Cubic Fr2RbLuF6 from first principles

The starting structure is a guess, made by putting other elements into another crystal's structure, with its cell estimated from like compounds, by learned potentials and a fit to DFT's volumes.

Structure relaxed by HSE06 in a DFT program. Relaxed separately: r2SCAN, the machine-learned potential PET-MAD-S 1.6 and r2SCAN+D3(BJ)-ATM.

Computing times, on virtual CPUs of a shared AMD EPYC server
Method | k-points | One run
HSE06 | 5×5×5 | 36 s on 6 CPUs
r2SCAN | 5×5×5 | 37 s on 1 CPU
r2SCAN+D3(BJ)-ATM | 5×5×5 | 17 s on 1 CPU
HISS | 3×3×3 | 36 s on 2 CPUs
PET-MAD-S 1.6 | n/a | under 1 s on 1 CPU
One run is the wall time to compute the 10-atom cell from scratch, at fixed geometry with those k-points, plus any analysis of its bands, orbitals and charges, which differs between methods. Semilocal runs correct the energies, forces and stresses of HISS for a coarse k-mesh, and a single run's time leaves them out.

Property | Method and value
Band gap (eV) | HSE06 gives 7.69, r2SCAN gives 5.66, r2SCAN+D3(BJ)-ATM gives 5.69
Formation energy (eV/atom) | HSE06 gives −3.395, r2SCAN gives −3.542, PET-MAD-S 1.6 gives −3.553, r2SCAN+D3(BJ)-ATM gives −3.569
Volume per atom (Å³) | HSE06 gives 23.00, r2SCAN gives 22.34, PET-MAD-S 1.6 gives 22.79, r2SCAN+D3(BJ)-ATM gives 22.09
Bulk modulus (GPa) | PET-MAD-S 1.6 gives 35
Harmonic-mean electron mass (m_e) | r2SCAN gives 0.412, r2SCAN+D3(BJ)-ATM gives 0.409
Shear modulus (GPa) | PET-MAD-S 1.6 gives 12
Debye temperature from elasticity (K) | PET-MAD-S 1.6 gives 166
Highest TO phonon at Γ (cm⁻¹) | PET-MAD-S 1.6 gives 481

At 0 K, PBEsol in a DFT program finds it unstable, with imaginary vibration at the zone centre (down to 57i cm⁻¹).

Cubic, Fm-3m (No. 225), with a = 9.725 Å
F 24e (0, 0, 0.280)
Rb 4a (0, 0, 0)
Lu 4b (0, 0, 1/2)
Fr 8c (1/4, 1/4, 1/4)

Rb has 6 F at 2.72 Å; Lu has 6 F at 2.14 Å.